Relaxed surfaces of Ni2HfSb (P63/mmc)

Miller indices refer to the conventional cell with roughly a = 4.2 Å, c = 8.2 Å. A slab's termination, or an adsorbate's site, needn't be the most stable one. Unless it was free, the lattice is the bulk crystal's, which may come from another functional.

A (11-20) slab with C added as an adsorbate (1 C, 10 Hf, 20 Ni and 10 Sb atoms), relaxed in RPBE with the first 24 atoms held:
41
Lattice="7.3636 0 0 0 8.3567 0 0 0 23.5027" pbc="T T F"
Sb 3.682 0 6.019
Sb 3.682 4.178 6.019
Ni 1.172 0.788 6.319
Ni 1.172 3.39 6.319
Ni 6.191 4.966 6.319
Ni 6.191 7.569 6.319
Hf 6.145 2.089 6.429
Hf 1.219 6.267 6.429
Ni 4.857 0.793 8.336
Hf 2.465 2.089 8.319
Ni 4.857 3.385 8.336
Ni 2.506 4.972 8.336
Hf 4.899 6.267 8.319
Ni 2.506 7.563 8.336
Sb 0 0 8.415
Sb 0 4.178 8.415
Sb 3.682 0 10.501
Ni 1.236 0.824 10.501
Hf 6.091 2.089 10.501
Ni 1.236 3.355 10.501
Sb 3.682 4.178 10.501
Ni 6.128 5.002 10.501
Hf 1.273 6.267 10.501
Ni 6.128 7.533 10.501
Ni 4.864 0.783 12.594
Sb 7.339 4.154 12.575
Ni 2.527 7.641 12.625
Hf 2.414 2.105 12.675
Ni 4.791 3.37 12.68
Ni 2.464 5.024 12.655
Hf 4.859 6.24 12.701
Sb 0.01 8.255 12.678
Hf 6.173 1.971 14.51
Ni 1.295 0.975 14.69
Ni 5.892 4.568 14.748
Hf 1.807 6.488 14.774
Ni 6.465 7.054 14.819
Ni 0.882 3.769 14.932
Sb 4.022 0.01 15.042
Sb 3.442 3.961 14.984
C 7.34 5.454 15.349

A (11-20) slab with C added as an adsorbate (1 C, 10 Hf, 20 Ni and 10 Sb atoms), relaxed in RPBE with the first 24 atoms held:
41
Lattice="7.3636 0 0 0 8.3567 0 0 0 23.5027" pbc="T T F"
Sb 3.682 0 6.019
Sb 3.682 4.178 6.019
Ni 1.172 0.788 6.319
Ni 1.172 3.39 6.319
Ni 6.191 4.966 6.319
Ni 6.191 7.569 6.319
Hf 6.145 2.089 6.429
Hf 1.219 6.267 6.429
Ni 4.857 0.793 8.336
Hf 2.465 2.089 8.319
Ni 4.857 3.385 8.336
Ni 2.506 4.972 8.336
Hf 4.899 6.267 8.319
Ni 2.506 7.563 8.336
Sb 0 0 8.415
Sb 0 4.178 8.415
Sb 3.682 0 10.501
Ni 1.236 0.824 10.501
Hf 6.091 2.089 10.501
Ni 1.236 3.355 10.501
Sb 3.682 4.178 10.501
Ni 6.128 5.002 10.501
Hf 1.273 6.267 10.501
Ni 6.128 7.533 10.501
Sb 0.003 4.208 12.587
Hf 4.831 6.267 12.641
Sb 0.003 8.327 12.587
Ni 4.885 0.783 12.688
Hf 2.475 2.089 12.66
Ni 4.885 3.395 12.688
Ni 2.489 4.963 12.675
Ni 2.489 7.572 12.675
Ni 1.159 0.842 14.625
Hf 6.089 2.089 14.604
Ni 1.159 3.336 14.625
Ni 6.146 4.943 14.724
Hf 1.469 6.267 14.731
Ni 6.146 7.592 14.724
Sb 3.668 0.072 15.006
Sb 3.668 4.106 15.006
C 6.899 6.267 15.645

A (11-20) slab with C added as an adsorbate (1 C, 10 Hf, 20 Ni and 10 Sb atoms), relaxed in RPBE with the first 24 atoms held:
41
Lattice="7.3636 0 0 0 8.3567 0 0 0 23.5027" pbc="T T F"
Sb 3.682 0 6.019
Sb 3.682 4.178 6.019
Ni 1.172 0.788 6.319
Ni 1.172 3.39 6.319
Ni 6.191 4.966 6.319
Ni 6.191 7.569 6.319
Hf 6.145 2.089 6.429
Hf 1.219 6.267 6.429
Ni 4.857 0.793 8.336
Hf 2.465 2.089 8.319
Ni 4.857 3.385 8.336
Ni 2.506 4.972 8.336
Hf 4.899 6.267 8.319
Ni 2.506 7.563 8.336
Sb 0 0 8.415
Sb 0 4.178 8.415
Sb 3.682 0 10.501
Ni 1.236 0.824 10.501
Hf 6.091 2.089 10.501
Ni 1.236 3.355 10.501
Sb 3.682 4.178 10.501
Ni 6.128 5.002 10.501
Hf 1.273 6.267 10.501
Ni 6.128 7.533 10.501
Sb 0 0 12.577
Ni 4.859 0.797 12.641
Sb 0 4.178 12.6
Ni 2.505 7.559 12.641
Hf 2.462 2.113 12.681
Ni 4.837 3.38 12.678
Ni 2.526 4.977 12.678
Hf 4.902 6.244 12.681
Hf 6.204 1.95 14.597
Hf 1.16 6.406 14.597
Ni 1.186 3.511 14.712
Ni 6.177 4.846 14.712
Sb 3.682 0 14.926
Ni 1.425 1.067 14.98
Sb 3.682 4.178 14.997
Ni 5.939 7.29 14.98
C 0 0 15.247

A (11-20) slab (10 Hf, 20 Ni and 10 Sb atoms), relaxed in RPBE with the first 24 atoms held:
40
Lattice="7.3636 0 0 0 8.3567 0 0 0 23.5027" pbc="T T F"
Sb 3.682 0 6.019
Sb 3.682 4.178 6.019
Ni 1.172 0.788 6.319
Ni 1.172 3.39 6.319
Ni 6.191 4.966 6.319
Ni 6.191 7.569 6.319
Hf 6.145 2.089 6.429
Hf 1.219 6.267 6.429
Ni 4.857 0.793 8.336
Hf 2.465 2.089 8.319
Ni 4.857 3.385 8.336
Ni 2.506 4.972 8.336
Hf 4.899 6.267 8.319
Ni 2.506 7.563 8.336
Sb 0 0 8.415
Sb 0 4.178 8.415
Sb 3.682 0 10.501
Ni 1.236 0.824 10.501
Hf 6.091 2.089 10.501
Ni 1.236 3.355 10.501
Sb 3.682 4.178 10.501
Ni 6.128 5.002 10.501
Hf 1.273 6.267 10.501
Ni 6.128 7.533 10.501
Sb 7.359 0.002 12.588
Sb 7.361 4.176 12.589
Ni 4.852 0.796 12.672
Hf 2.457 2.089 12.683
Ni 4.85 3.386 12.671
Ni 2.507 4.97 12.668
Hf 4.895 6.268 12.678
Ni 2.501 7.561 12.667
Hf 6.137 2.092 14.578
Hf 1.213 6.264 14.57
Ni 1.162 0.788 14.685
Ni 1.166 3.385 14.688
Ni 6.182 4.968 14.678
Ni 6.183 7.566 14.679
Sb 3.669 0.008 14.983
Sb 3.671 4.179 14.986
